Relaxed structures from a DFT study of the La adatom on Si-terminated ThSi2-type LaSi2(101)

They can include metastable forms and reference structures, such as a clean host or a free molecule. Learned potentials proposed many of the starting structures, and made any amorphous part.

The clean face (5 La and 11 Si atoms), relaxed in r2SCAN with the first 6 atoms held:
16
Lattice="4.3764 0 0 2.1882 7.189 0 0 0 25" pbc="T T F"
La 4.376 6.592 6.5
Si 4.376 1.552 7.187
Si 4.376 3.776 7.898
Si 2.188 4.814 8.229
Si 2.188 7.038 8.94
La 2.188 1.998 9.627
La 4.376 5.301 10.637
Si 4.376 0.3 11.314
Si 4.376 2.518 12.062
Si 2.188 3.528 12.368
Si 2.188 5.752 13.02
La 2.188 0.693 13.715
La 4.376 4.054 14.842
Si 2.188 6.187 15.359
Si 4.376 1.191 16.112
Si 2.188 2.3 16.368

A slab (25 La and 55 Si atoms), relaxed in r2SCAN with the first 30 atoms held:
80
Lattice="10.941 -7.189 0 10.941 7.189 0 0 0 25" pbc="T T F"
La 2.188 -0.597 6.5
La 6.565 -0.597 6.5
La 10.941 -0.597 6.5
La 15.317 -0.597 6.5
La 19.694 -0.597 6.5
Si 10.941 -5.637 7.187
Si 4.376 1.552 7.187
Si 8.753 1.552 7.187
Si 13.129 1.552 7.187
Si 17.506 1.552 7.187
Si 6.565 -3.413 7.898
Si 10.941 -3.413 7.898
Si 15.317 -3.413 7.898
Si 8.753 3.776 7.898
Si 13.129 3.776 7.898
Si 4.376 -2.376 8.229
Si 8.753 -2.376 8.229
Si 13.129 -2.376 8.229
Si 17.506 -2.376 8.229
Si 10.941 4.814 8.229
Si 4.376 -0.151 8.94
Si 8.753 -0.151 8.94
Si 13.129 -0.151 8.94
Si 17.506 -0.151 8.94
Si 10.941 7.038 8.94
La 8.753 -5.191 9.627
La 13.129 -5.191 9.627
La 6.565 1.998 9.627
La 10.941 1.998 9.627
La 15.317 1.998 9.627
La 6.565 -1.887 10.636
La 10.941 -1.887 10.636
La 15.317 -1.887 10.636
La 8.753 5.302 10.636
La 13.129 5.302 10.636
Si 10.941 -6.891 11.313
Si 4.376 0.298 11.313
Si 8.753 0.298 11.313
Si 13.129 0.298 11.313
Si 17.506 0.298 11.313
Si 10.941 -4.677 12.062
Si 4.376 2.512 12.062
Si 8.753 2.512 12.062
Si 13.129 2.512 12.062
Si 17.506 2.512 12.062
Si 8.753 -3.662 12.37
Si 13.129 -3.662 12.37
Si 6.565 3.527 12.37
Si 10.941 3.527 12.37
Si 15.317 3.527 12.37
Si 4.376 -1.435 13.021
Si 8.753 -1.435 13.021
Si 13.129 -1.435 13.021
Si 17.506 -1.435 13.021
Si 10.941 5.753 13.021
La 2.188 0.692 13.718
La 6.565 0.692 13.718
La 10.941 0.692 13.718
La 15.317 0.692 13.718
La 19.694 0.692 13.718
La 6.565 -3.142 14.846
La 10.941 -3.142 14.846
La 15.317 -3.142 14.846
La 8.753 4.047 14.846
La 13.129 4.047 14.846
Si 4.376 -1.004 15.36
Si 8.753 -1.004 15.36
Si 13.129 -1.004 15.36
Si 17.506 -1.004 15.36
Si 10.941 6.185 15.36
Si 10.941 -6.003 16.116
Si 4.376 1.186 16.116
Si 8.753 1.186 16.116
Si 13.129 1.186 16.116
Si 17.506 1.186 16.116
Si 8.753 -4.893 16.369
Si 13.129 -4.893 16.369
Si 6.565 2.296 16.369
Si 10.941 2.296 16.369
Si 15.317 2.296 16.369

A slab (26 La and 55 Si atoms), relaxed in r2SCAN with the first 30 atoms held:
81
Lattice="10.941 -7.189 0 10.941 7.189 0 0 0 25" pbc="T T F"
La 2.188 -0.597 6.5
La 6.565 -0.597 6.5
La 10.941 -0.597 6.5
La 15.317 -0.597 6.5
La 19.694 -0.597 6.5
Si 10.941 -5.637 7.187
Si 4.376 1.552 7.187
Si 8.753 1.552 7.187
Si 13.129 1.552 7.187
Si 17.506 1.552 7.187
Si 6.565 -3.413 7.898
Si 10.941 -3.413 7.898
Si 15.317 -3.413 7.898
Si 8.753 3.776 7.898
Si 13.129 3.776 7.898
Si 4.376 -2.376 8.229
Si 8.753 -2.376 8.229
Si 13.129 -2.376 8.229
Si 17.506 -2.376 8.229
Si 10.941 4.814 8.229
Si 4.376 -0.151 8.94
Si 8.753 -0.151 8.94
Si 13.129 -0.151 8.94
Si 17.506 -0.151 8.94
Si 10.941 7.038 8.94
La 8.753 -5.191 9.627
La 13.129 -5.191 9.627
La 6.565 1.998 9.627
La 10.941 1.998 9.627
La 15.317 1.998 9.627
La 6.556 -1.885 10.639
La 10.94 -1.891 10.649
La 15.306 -1.886 10.621
La 8.762 5.309 10.642
La 13.137 5.312 10.651
Si 10.966 -6.878 11.322
Si 4.357 0.304 11.329
Si 8.759 0.314 11.293
Si 13.126 0.313 11.323
Si 17.483 0.304 11.31
Si 4.368 2.525 12.013
Si 8.799 2.533 12.037
Si 17.477 2.53 12.048
Si 10.913 -4.669 12.056
Si 13.149 2.53 12.082
Si 6.58 3.519 12.324
Si 13.097 -3.677 12.403
Si 8.721 -3.647 12.376
Si 10.982 3.561 12.375
Si 15.312 3.583 12.386
Si 17.491 -1.455 13.014
Si 8.74 -1.408 12.997
Si 13.118 -1.438 13.028
Si 10.988 5.799 13.039
Si 4.359 -1.377 13.065
La 6.612 0.74 13.656
La 10.966 0.706 13.699
La 15.298 0.731 13.697
La 19.629 0.683 13.652
La 2.187 0.796 13.898
La 15.361 -3.133 14.664
La 6.541 -3.135 14.834
La 10.814 -3.112 14.793
La 8.828 4.061 14.786
La 13.141 4.091 14.878
Si 13.143 -1.054 15.448
Si 8.72 -0.961 15.354
Si 17.578 -1.033 15.421
Si 4.447 -0.926 15.406
Si 10.891 6.241 15.367
Si 10.69 -5.907 15.97
Si 4.591 1.31 16.017
Si 13.079 1.148 16.164
Si 8.888 1.193 16.181
Si 17.47 1.151 16.195
Si 8.642 -4.905 16.34
Si 6.704 2.251 16.416
Si 10.969 2.34 16.363
Si 15.274 2.233 16.485
Si 17.369 -2.726 17.079
La 15.345 -0.536 17.565

A slab (26 La and 55 Si atoms), relaxed in r2SCAN with the first 30 atoms held:
81
Lattice="10.941 -7.189 0 10.941 7.189 0 0 0 25" pbc="T T F"
La 2.188 -0.597 6.5
La 6.565 -0.597 6.5
La 10.941 -0.597 6.5
La 15.317 -0.597 6.5
La 19.694 -0.597 6.5
Si 10.941 -5.637 7.187
Si 4.376 1.552 7.187
Si 8.753 1.552 7.187
Si 13.129 1.552 7.187
Si 17.506 1.552 7.187
Si 6.565 -3.413 7.898
Si 10.941 -3.413 7.898
Si 15.317 -3.413 7.898
Si 8.753 3.776 7.898
Si 13.129 3.776 7.898
Si 4.376 -2.376 8.229
Si 8.753 -2.376 8.229
Si 13.129 -2.376 8.229
Si 17.506 -2.376 8.229
Si 10.941 4.814 8.229
Si 4.376 -0.151 8.94
Si 8.753 -0.151 8.94
Si 13.129 -0.151 8.94
Si 17.506 -0.151 8.94
Si 10.941 7.038 8.94
La 8.753 -5.191 9.627
La 13.129 -5.191 9.627
La 6.565 1.998 9.627
La 10.941 1.998 9.627
La 15.317 1.998 9.627
La 6.565 -1.886 10.635
La 10.943 -1.886 10.65
La 15.318 -1.88 10.628
La 8.751 5.303 10.65
La 13.129 5.303 10.636
Si 10.944 -6.888 11.309
Si 4.377 0.297 11.309
Si 8.75 0.301 11.309
Si 13.127 0.311 11.321
Si 17.508 0.311 11.321
Si 4.377 2.521 12.032
Si 10.938 -4.676 12.062
Si 8.757 2.513 12.062
Si 13.123 2.524 12.064
Si 17.511 2.524 12.064
Si 15.317 3.543 12.347
Si 8.757 -3.657 12.376
Si 13.128 -3.66 12.354
Si 6.567 3.53 12.354
Si 10.937 3.532 12.377
Si 4.377 -1.436 13.019
Si 8.744 -1.429 13.019
Si 13.135 -1.432 13.025
Si 17.5 -1.432 13.026
Si 10.95 5.76 13.019
La 2.197 0.699 13.704
La 6.556 0.699 13.704
La 10.937 0.695 13.73
La 19.698 0.696 13.73
La 15.318 0.757 13.709
La 15.318 -3.134 14.736
La 10.958 -3.127 14.832
La 8.736 4.062 14.831
La 6.581 -3.154 14.855
La 13.113 4.035 14.856
Si 4.376 -1.018 15.356
Si 8.751 -0.998 15.355
Si 13.145 -0.954 15.399
Si 17.491 -0.953 15.4
Si 10.943 6.191 15.354
Si 11.025 -5.992 16.115
Si 4.376 1.193 16.078
Si 8.67 1.197 16.115
Si 13.003 1.222 16.197
Si 17.634 1.223 16.197
Si 8.887 -4.902 16.381
Si 13.187 -4.871 16.383
Si 15.318 2.215 16.426
Si 6.507 2.317 16.384
Si 10.808 2.287 16.381
La 15.318 -0.425 17.466

A slab (26 La and 55 Si atoms), relaxed in r2SCAN with the first 30 atoms held:
81
Lattice="10.941 -7.189 0 10.941 7.189 0 0 0 25" pbc="T T F"
La 2.188 -0.597 6.5
La 6.565 -0.597 6.5
La 10.941 -0.597 6.5
La 15.317 -0.597 6.5
La 19.694 -0.597 6.5
Si 10.941 -5.637 7.187
Si 4.376 1.552 7.187
Si 8.753 1.552 7.187
Si 13.129 1.552 7.187
Si 17.506 1.552 7.187
Si 6.565 -3.413 7.898
Si 10.941 -3.413 7.898
Si 15.317 -3.413 7.898
Si 8.753 3.776 7.898
Si 13.129 3.776 7.898
Si 4.376 -2.376 8.229
Si 8.753 -2.376 8.229
Si 13.129 -2.376 8.229
Si 17.506 -2.376 8.229
Si 10.941 4.814 8.229
Si 4.376 -0.151 8.94
Si 8.753 -0.151 8.94
Si 13.129 -0.151 8.94
Si 17.506 -0.151 8.94
Si 10.941 7.038 8.94
La 8.753 -5.191 9.627
La 13.129 -5.191 9.627
La 6.565 1.998 9.627
La 10.941 1.998 9.627
La 15.317 1.998 9.627
La 6.563 -1.889 10.63
La 10.947 -1.88 10.646
La 15.326 -1.88 10.64
La 8.759 5.304 10.642
La 13.111 5.303 10.654
Si 10.931 -6.879 11.312
Si 4.376 0.296 11.294
Si 8.749 0.296 11.32
Si 13.125 0.317 11.318
Si 17.518 0.323 11.314
Si 10.951 -4.656 12.032
Si 4.386 2.512 12.027
Si 17.491 2.539 12.045
Si 8.757 2.51 12.061
Si 13.09 2.53 12.077
Si 13.147 -3.653 12.349
Si 15.28 3.538 12.346
Si 8.754 -3.645 12.394
Si 6.579 3.526 12.366
Si 10.909 3.562 12.393
Si 4.361 -1.44 12.997
Si 8.742 -1.435 13.02
Si 13.154 -1.423 13.025
Si 17.546 -1.421 13.014
Si 10.894 5.811 13.072
La 2.207 0.71 13.675
La 6.561 0.678 13.684
La 10.921 0.687 13.713
La 15.297 0.764 13.686
La 19.704 0.816 13.737
La 15.352 -3.154 14.736
La 6.422 -3.202 14.821
La 11.064 -3.128 14.791
La 8.745 4.039 14.872
La 12.982 4.088 14.858
Si 4.322 -1.037 15.332
Si 8.711 -1.115 15.38
Si 13.182 -0.966 15.409
Si 17.48 -1.006 15.366
Si 10.782 6.311 15.517
Si 11.244 -5.849 16.117
Si 8.68 1.102 16.103
Si 4.5 1.151 16.087
Si 12.895 1.205 16.195
Si 17.844 1.178 16.219
Si 13.367 -4.915 16.369
Si 6.588 2.284 16.399
Si 10.765 2.261 16.445
Si 14.985 2.305 16.372
Si 19.503 -0.532 16.605
La 15.416 -0.257 17.459

A slab (26 La and 55 Si atoms), relaxed in r2SCAN with the first 30 atoms held:
81
Lattice="10.941 -7.189 0 10.941 7.189 0 0 0 25" pbc="T T F"
La 2.188 -0.597 6.5
La 6.565 -0.597 6.5
La 10.941 -0.597 6.5
La 15.317 -0.597 6.5
La 19.694 -0.597 6.5
Si 10.941 -5.637 7.187
Si 4.376 1.552 7.187
Si 8.753 1.552 7.187
Si 13.129 1.552 7.187
Si 17.506 1.552 7.187
Si 6.565 -3.413 7.898
Si 10.941 -3.413 7.898
Si 15.317 -3.413 7.898
Si 8.753 3.776 7.898
Si 13.129 3.776 7.898
Si 4.376 -2.376 8.229
Si 8.753 -2.376 8.229
Si 13.129 -2.376 8.229
Si 17.506 -2.376 8.229
Si 10.941 4.814 8.229
Si 4.376 -0.151 8.94
Si 8.753 -0.151 8.94
Si 13.129 -0.151 8.94
Si 17.506 -0.151 8.94
Si 10.941 7.038 8.94
La 8.753 -5.191 9.627
La 13.129 -5.191 9.627
La 6.565 1.998 9.627
La 10.941 1.998 9.627
La 15.317 1.998 9.627
La 6.564 -1.871 10.643
La 10.947 -1.879 10.63
La 15.321 -1.904 10.65
La 8.748 5.314 10.641
La 13.123 5.317 10.614
Si 10.937 -6.861 11.308
Si 4.378 0.314 11.344
Si 8.753 0.325 11.309
Si 13.139 0.29 11.308
Si 17.499 0.303 11.314
Si 13.125 2.523 12.007
Si 10.933 -4.652 12.061
Si 8.753 2.533 12.059
Si 17.513 2.528 12.052
Si 4.38 2.511 12.157
Si 8.756 -3.632 12.349
Si 15.311 3.536 12.317
Si 10.937 3.555 12.314
Si 13.129 -3.636 12.366
Si 6.568 3.547 12.4
Si 4.358 -1.446 13.036
Si 8.77 -1.394 13.001
Si 13.155 -1.425 13.034
Si 17.47 -1.414 13.037
Si 10.923 5.786 13
La 10.975 0.731 13.689
La 15.317 0.737 13.686
La 19.662 0.733 13.707
La 2.136 0.759 13.712
La 6.599 0.732 13.765
La 13.089 4.061 14.671
La 6.572 -3.079 14.793
La 10.883 -3.088 14.81
La 8.833 4.141 14.776
La 15.337 -3.261 15.024
Si 4.363 -0.905 15.335
Si 8.763 -0.93 15.319
Si 13.179 -1.022 15.38
Si 17.461 -1.003 15.389
Si 10.959 6.27 15.374
Si 13.133 1.185 16.118
Si 8.932 1.274 16.129
Si 10.722 -5.951 16.248
Si 17.473 1.189 16.168
Si 6.941 2.371 16.325
Si 12.794 -4.883 16.377
Si 8.598 -4.826 16.436
Si 15.285 2.322 16.418
Si 11.069 2.35 16.433
Si 4.225 -2.624 16.986
La 2.22 -0.383 17.446

A slab (26 La and 55 Si atoms), relaxed in r2SCAN with the first 30 atoms held:
81
Lattice="10.941 -7.189 0 10.941 7.189 0 0 0 25" pbc="T T F"
La 2.188 -0.597 6.5
La 6.565 -0.597 6.5
La 10.941 -0.597 6.5
La 15.317 -0.597 6.5
La 19.694 -0.597 6.5
Si 10.941 -5.637 7.187
Si 4.376 1.552 7.187
Si 8.753 1.552 7.187
Si 13.129 1.552 7.187
Si 17.506 1.552 7.187
Si 6.565 -3.413 7.898
Si 10.941 -3.413 7.898
Si 15.317 -3.413 7.898
Si 8.753 3.776 7.898
Si 13.129 3.776 7.898
Si 4.376 -2.376 8.229
Si 8.753 -2.376 8.229
Si 13.129 -2.376 8.229
Si 17.506 -2.376 8.229
Si 10.941 4.814 8.229
Si 4.376 -0.151 8.94
Si 8.753 -0.151 8.94
Si 13.129 -0.151 8.94
Si 17.506 -0.151 8.94
Si 10.941 7.038 8.94
La 8.753 -5.191 9.627
La 13.129 -5.191 9.627
La 6.565 1.998 9.627
La 10.941 1.998 9.627
La 15.317 1.998 9.627
La 6.58 -1.877 10.618
La 10.952 -1.879 10.636
La 8.741 5.31 10.636
La 13.114 5.311 10.619
La 15.317 -1.898 10.654
Si 10.932 -6.871 11.306
Si 4.377 0.327 11.318
Si 8.761 0.318 11.306
Si 13.135 0.299 11.32
Si 17.5 0.299 11.32
Si 13.108 2.521 12.046
Si 17.526 2.521 12.046
Si 10.948 -4.661 12.067
Si 4.377 2.516 12.145
Si 8.746 2.528 12.067
Si 8.78 -3.636 12.35
Si 15.317 3.497 12.308
Si 10.914 3.553 12.35
Si 13.131 -3.632 12.389
Si 6.563 3.557 12.389
Si 4.377 -1.475 12.933
Si 8.782 -1.399 12.999
Si 10.912 5.789 13
Si 13.154 -1.408 13.054
Si 17.48 -1.408 13.054
La 2.151 0.728 13.736
La 6.601 0.728 13.736
La 10.966 0.734 13.713
La 19.669 0.734 13.713
La 15.317 0.761 13.743
La 6.62 -3.104 14.767
La 10.929 -3.098 14.835
La 8.764 4.091 14.835
La 13.074 4.084 14.769
La 15.318 -3.185 14.951
Si 4.374 -0.99 15.154
Si 8.774 -0.958 15.33
Si 10.92 6.23 15.33
Si 13.168 -0.97 15.412
Si 17.467 -0.97 15.412
Si 10.84 -5.973 16.18
Si 8.853 1.216 16.18
Si 13.105 1.214 16.203
Si 17.528 1.215 16.203
Si 12.948 -4.95 16.422
Si 8.713 -4.839 16.425
Si 6.745 2.24 16.422
Si 10.98 2.349 16.423
Si 15.318 2.411 16.449
Si 4.383 -2.513 16.991
La 4.377 0.584 17.474

A slab (26 La and 55 Si atoms), relaxed in r2SCAN with the first 30 atoms held:
81
Lattice="10.941 -7.189 0 10.941 7.189 0 0 0 25" pbc="T T F"
La 2.188 -0.597 6.5
La 6.565 -0.597 6.5
La 10.941 -0.597 6.5
La 15.317 -0.597 6.5
La 19.694 -0.597 6.5
Si 10.941 -5.637 7.187
Si 4.376 1.552 7.187
Si 8.753 1.552 7.187
Si 13.129 1.552 7.187
Si 17.506 1.552 7.187
Si 6.565 -3.413 7.898
Si 10.941 -3.413 7.898
Si 15.317 -3.413 7.898
Si 8.753 3.776 7.898
Si 13.129 3.776 7.898
Si 4.376 -2.376 8.229
Si 8.753 -2.376 8.229
Si 13.129 -2.376 8.229
Si 17.506 -2.376 8.229
Si 10.941 4.814 8.229
Si 4.376 -0.151 8.94
Si 8.753 -0.151 8.94
Si 13.129 -0.151 8.94
Si 17.506 -0.151 8.94
Si 10.941 7.038 8.94
La 8.753 -5.191 9.627
La 13.129 -5.191 9.627
La 6.565 1.998 9.627
La 10.941 1.998 9.627
La 15.317 1.998 9.627
La 6.55 -1.88 10.642
La 10.943 -1.897 10.649
La 15.316 -1.885 10.623
La 8.773 5.307 10.635
La 13.13 5.312 10.658
Si 10.957 -6.876 11.329
Si 4.359 0.295 11.325
Si 8.762 0.298 11.301
Si 13.125 0.288 11.337
Si 17.502 0.316 11.296
Si 4.388 2.515 11.985
Si 8.807 2.51 12.041
Si 10.917 -4.683 12.101
Si 13.124 2.517 12.07
Si 17.469 2.527 12.059
Si 13.116 -3.673 12.348
Si 6.624 3.531 12.306
Si 8.719 -3.654 12.375
Si 10.961 3.562 12.387
Si 15.292 3.573 12.396
Si 8.731 -1.418 13.009
Si 17.542 -1.427 12.975
Si 10.959 5.806 13.042
Si 13.11 -1.476 13.077
Si 4.338 -1.369 13.063
La 6.61 0.747 13.703
La 10.964 0.68 13.708
La 15.295 0.692 13.668
La 19.633 0.725 13.706
La 2.17 0.833 13.981
La 15.443 -3.131 14.506
La 6.487 -3.113 14.828
La 8.81 4.055 14.795
La 10.826 -3.161 14.855
La 13.128 4.075 14.872
Si 17.492 -1.055 15.331
Si 8.726 -0.997 15.353
Si 4.39 -0.914 15.405
Si 10.938 6.214 15.377
Si 13.194 -1.191 15.494
Si 13.14 1.069 16.121
Si 17.308 1.12 16.108
Si 8.9 1.18 16.141
Si 4.701 1.306 16.11
Si 10.388 -6.094 16.3
Si 11.039 2.265 16.4
Si 15.225 2.261 16.394
Si 8.399 -4.902 16.5
Si 6.765 2.306 16.456
Si 12.271 -4.986 16.865
La 14.485 -3.541 17.502

A slab (26 La and 55 Si atoms), relaxed in r2SCAN with the first 30 atoms held:
81
Lattice="10.941 -7.189 0 10.941 7.189 0 0 0 25" pbc="T T F"
La 2.188 -0.597 6.5
La 6.565 -0.597 6.5
La 10.941 -0.597 6.5
La 15.317 -0.597 6.5
La 19.694 -0.597 6.5
Si 10.941 -5.637 7.187
Si 4.376 1.552 7.187
Si 8.753 1.552 7.187
Si 13.129 1.552 7.187
Si 17.506 1.552 7.187
Si 6.565 -3.413 7.898
Si 10.941 -3.413 7.898
Si 15.317 -3.413 7.898
Si 8.753 3.776 7.898
Si 13.129 3.776 7.898
Si 4.376 -2.376 8.229
Si 8.753 -2.376 8.229
Si 13.129 -2.376 8.229
Si 17.506 -2.376 8.229
Si 10.941 4.814 8.229
Si 4.376 -0.151 8.94
Si 8.753 -0.151 8.94
Si 13.129 -0.151 8.94
Si 17.506 -0.151 8.94
Si 10.941 7.038 8.94
La 8.753 -5.191 9.627
La 13.129 -5.191 9.627
La 6.565 1.998 9.627
La 10.941 1.998 9.627
La 15.317 1.998 9.627
La 6.565 -1.884 10.63
La 10.944 -1.881 10.644
La 15.327 -1.882 10.636
La 8.761 5.304 10.645
La 13.109 5.304 10.655
Si 10.928 -6.886 11.323
Si 4.376 0.295 11.294
Si 8.751 0.304 11.32
Si 13.124 0.32 11.312
Si 17.517 0.323 11.313
Si 10.946 -4.661 12.033
Si 4.385 2.51 12.019
Si 17.492 2.544 12.031
Si 8.762 2.516 12.069
Si 13.094 2.534 12.077
Si 13.143 -3.663 12.342
Si 15.283 3.54 12.345
Si 8.754 -3.64 12.395
Si 6.578 3.521 12.363
Si 10.915 3.566 12.401
Si 4.361 -1.437 12.996
Si 8.751 -1.427 13.017
Si 13.155 -1.43 13.003
Si 17.544 -1.427 13.011
Si 10.895 5.806 13.098
La 2.204 0.707 13.679
La 6.564 0.684 13.687
La 10.936 0.69 13.713
La 15.301 0.755 13.67
La 19.676 0.822 13.749
La 15.342 -3.164 14.715
La 6.442 -3.16 14.785
La 11.065 -3.122 14.783
La 8.743 4.053 14.89
La 13.012 4.065 14.878
Si 4.318 -1.032 15.334
Si 8.731 -1.095 15.377
Si 13.174 -0.969 15.385
Si 17.453 -1.009 15.364
Si 10.764 6.313 15.529
Si 11.23 -5.843 16.108
Si 8.699 1.122 16.101
Si 4.496 1.155 16.091
Si 12.966 1.198 16.187
Si 17.618 1.204 16.17
Si 13.359 -4.913 16.373
Si 15.164 2.222 16.388
Si 6.588 2.287 16.4
Si 10.806 2.263 16.41
Si 19.444 -0.448 16.61
La 15.355 -0.399 17.46

A slab (26 La and 55 Si atoms), relaxed in r2SCAN with the first 30 atoms held:
81
Lattice="10.941 -7.189 0 10.941 7.189 0 0 0 25" pbc="T T F"
La 2.188 -0.597 6.5
La 6.565 -0.597 6.5
La 10.941 -0.597 6.5
La 15.317 -0.597 6.5
La 19.694 -0.597 6.5
Si 10.941 -5.637 7.187
Si 4.376 1.552 7.187
Si 8.753 1.552 7.187
Si 13.129 1.552 7.187
Si 17.506 1.552 7.187
Si 6.565 -3.413 7.898
Si 10.941 -3.413 7.898
Si 15.317 -3.413 7.898
Si 8.753 3.776 7.898
Si 13.129 3.776 7.898
Si 4.376 -2.376 8.229
Si 8.753 -2.376 8.229
Si 13.129 -2.376 8.229
Si 17.506 -2.376 8.229
Si 10.941 4.814 8.229
Si 4.376 -0.151 8.94
Si 8.753 -0.151 8.94
Si 13.129 -0.151 8.94
Si 17.506 -0.151 8.94
Si 10.941 7.038 8.94
La 8.753 -5.191 9.627
La 13.129 -5.191 9.627
La 6.565 1.998 9.627
La 10.941 1.998 9.627
La 15.317 1.998 9.627
La 6.564 -1.895 10.636
La 10.94 -1.903 10.639
La 15.32 -1.891 10.621
La 8.757 5.316 10.662
La 13.124 5.318 10.658
Si 10.942 -6.864 11.325
Si 4.391 0.297 11.303
Si 8.76 0.305 11.312
Si 13.114 0.333 11.296
Si 17.492 0.314 11.309
Si 4.431 2.52 12.014
Si 17.462 2.531 12.037
Si 10.945 -4.67 12.072
Si 8.795 2.538 12.069
Si 13.074 2.557 12.079
Si 13.165 -3.678 12.331
Si 8.741 -3.687 12.402
Si 6.611 3.535 12.358
Si 10.93 3.629 12.422
Si 15.27 3.559 12.362
Si 8.769 -1.458 12.994
Si 13.124 -1.452 12.957
Si 4.397 -1.41 13.014
Si 17.486 -1.42 13.024
Si 10.931 5.895 13.111
La 15.241 0.745 13.645
La 6.636 0.7 13.662
La 10.945 0.702 13.658
La 2.286 0.776 13.734
La 19.541 0.75 13.74
La 15.398 -3.156 14.672
La 6.473 -3.172 14.802
La 11.035 -3.235 14.802
La 8.782 4.116 14.842
La 13.049 4.122 14.881
Si 8.805 -1.117 15.345
Si 13.103 -1.03 15.313
Si 4.391 -1.013 15.357
Si 17.404 -0.93 15.419
Si 10.924 6.465 15.553
Si 8.838 1.11 16.061
Si 4.817 1.109 16.205
Si 12.924 1.117 16.195
Si 17.159 1.251 16.179
Si 9.916 -5.834 16.326
Si 6.809 2.289 16.435
Si 10.864 2.308 16.386
Si 15.021 2.255 16.411
Si 12.116 -6.058 16.593
Si 13.932 -4.765 16.841
La 15.162 -0.572 17.424

A slab (26 La and 55 Si atoms), relaxed in r2SCAN with the first 30 atoms held:
81
Lattice="10.941 -7.189 0 10.941 7.189 0 0 0 25" pbc="T T F"
La 2.188 -0.597 6.5
La 6.565 -0.597 6.5
La 10.941 -0.597 6.5
La 15.317 -0.597 6.5
La 19.694 -0.597 6.5
Si 10.941 -5.637 7.187
Si 4.376 1.552 7.187
Si 8.753 1.552 7.187
Si 13.129 1.552 7.187
Si 17.506 1.552 7.187
Si 6.565 -3.413 7.898
Si 10.941 -3.413 7.898
Si 15.317 -3.413 7.898
Si 8.753 3.776 7.898
Si 13.129 3.776 7.898
Si 4.376 -2.376 8.229
Si 8.753 -2.376 8.229
Si 13.129 -2.376 8.229
Si 17.506 -2.376 8.229
Si 10.941 4.814 8.229
Si 4.376 -0.151 8.94
Si 8.753 -0.151 8.94
Si 13.129 -0.151 8.94
Si 17.506 -0.151 8.94
Si 10.941 7.038 8.94
La 8.753 -5.191 9.627
La 13.129 -5.191 9.627
La 6.565 1.998 9.627
La 10.941 1.998 9.627
La 15.317 1.998 9.627
La 6.572 -1.886 10.641
La 15.316 -1.889 10.63
La 8.759 5.309 10.646
La 13.138 5.309 10.64
La 10.923 -1.887 10.653
Si 10.938 -6.873 11.319
Si 4.389 0.323 11.313
Si 8.743 0.311 11.311
Si 13.129 0.296 11.294
Si 17.501 0.295 11.32
Si 4.362 2.538 12.047
Si 8.764 2.534 12.033
Si 13.14 2.513 12.028
Si 10.902 -4.66 12.077
Si 17.51 2.509 12.06
Si 13.092 -3.652 12.346
Si 10.96 3.537 12.35
Si 8.721 -3.628 12.392
Si 6.565 3.544 12.393
Si 15.332 3.527 12.367
Si 4.418 -1.42 13.014
Si 13.115 -1.44 12.997
Si 17.494 -1.436 13.021
Si 10.966 5.767 13.028
Si 8.706 -1.379 13.069
La 10.961 0.71 13.674
La 15.313 0.678 13.684
La 19.673 0.686 13.714
La 2.167 0.764 13.688
La 6.579 0.815 13.734
La 13.166 4.036 14.74
La 15.171 -3.208 14.826
La 8.876 4.063 14.792
La 6.558 -3.152 14.87
La 10.791 -3.099 14.856
Si 13.074 -1.037 15.332
Si 17.461 -1.117 15.381
Si 4.356 -1.004 15.365
Si 10.996 6.223 15.412
Si 8.599 -0.879 15.511
Si 17.431 1.1 16.105
Si 13.252 1.151 16.085
Si 9.056 1.341 16.113
Si 10.7 -5.983 16.196
Si 4.744 1.175 16.224
Si 8.572 -4.93 16.448
Si 12.78 -4.875 16.37
Si 11.179 2.273 16.369
Si 15.34 2.281 16.4
Si 6.383 -0.544 16.604
La 2.299 -0.238 17.459

A slab (26 La and 55 Si atoms), relaxed in r2SCAN with the first 30 atoms held:
81
Lattice="10.941 -7.189 0 10.941 7.189 0 0 0 25" pbc="T T F"
La 2.188 -0.597 6.5
La 6.565 -0.597 6.5
La 10.941 -0.597 6.5
La 15.317 -0.597 6.5
La 19.694 -0.597 6.5
Si 10.941 -5.637 7.187
Si 4.376 1.552 7.187
Si 8.753 1.552 7.187
Si 13.129 1.552 7.187
Si 17.506 1.552 7.187
Si 6.565 -3.413 7.898
Si 10.941 -3.413 7.898
Si 15.317 -3.413 7.898
Si 8.753 3.776 7.898
Si 13.129 3.776 7.898
Si 4.376 -2.376 8.229
Si 8.753 -2.376 8.229
Si 13.129 -2.376 8.229
Si 17.506 -2.376 8.229
Si 10.941 4.814 8.229
Si 4.376 -0.151 8.94
Si 8.753 -0.151 8.94
Si 13.129 -0.151 8.94
Si 17.506 -0.151 8.94
Si 10.941 7.038 8.94
La 8.753 -5.191 9.627
La 13.129 -5.191 9.627
La 6.565 1.998 9.627
La 10.941 1.998 9.627
La 15.317 1.998 9.627
La 10.928 -1.879 10.637
La 15.325 -1.894 10.635
La 8.745 5.291 10.645
La 13.141 5.311 10.631
La 6.569 -1.879 10.66
Si 10.918 -6.877 11.302
Si 4.389 0.323 11.326
Si 8.725 0.3 11.328
Si 13.143 0.297 11.286
Si 17.508 0.308 11.32
Si 10.9 -4.652 12.036
Si 13.151 2.52 11.997
Si 4.372 2.533 12.051
Si 8.747 2.509 12.057
Si 17.516 2.523 12.093
Si 13.1 -3.649 12.331
Si 10.947 3.517 12.328
Si 8.731 -3.624 12.395
Si 15.334 3.534 12.364
Si 6.564 3.502 12.452
Si 4.423 -1.416 13.028
Si 13.124 -1.431 12.98
Si 17.509 -1.437 13.008
Si 10.941 5.748 12.988
Si 8.725 -1.386 13.061
La 2.108 0.757 13.65
La 10.993 0.703 13.651
La 15.333 0.701 13.68
La 19.681 0.7 13.705
La 6.558 0.771 13.975
La 13.103 4.002 14.679
La 10.898 -3.144 14.821
La 15.204 -3.096 14.751
La 8.861 4.05 14.784
La 6.555 -3.068 14.915
Si 4.111 -0.996 15.326
Si 13.098 -1.016 15.319
Si 17.499 -1.066 15.37
Si 8.816 -0.951 15.396
Si 10.944 6.184 15.367
Si 4.129 1.3 16.004
Si 9.072 1.279 16.026
Si 13.246 1.162 16.096
Si 17.468 1.156 16.094
Si 10.764 -6.042 16.19
Si 8.65 -4.882 16.412
Si 11.149 2.268 16.379
Si 15.343 2.319 16.376
Si 12.923 -4.93 16.504
Si 5.427 -0.298 17.125
La 2.171 -0.521 17.491
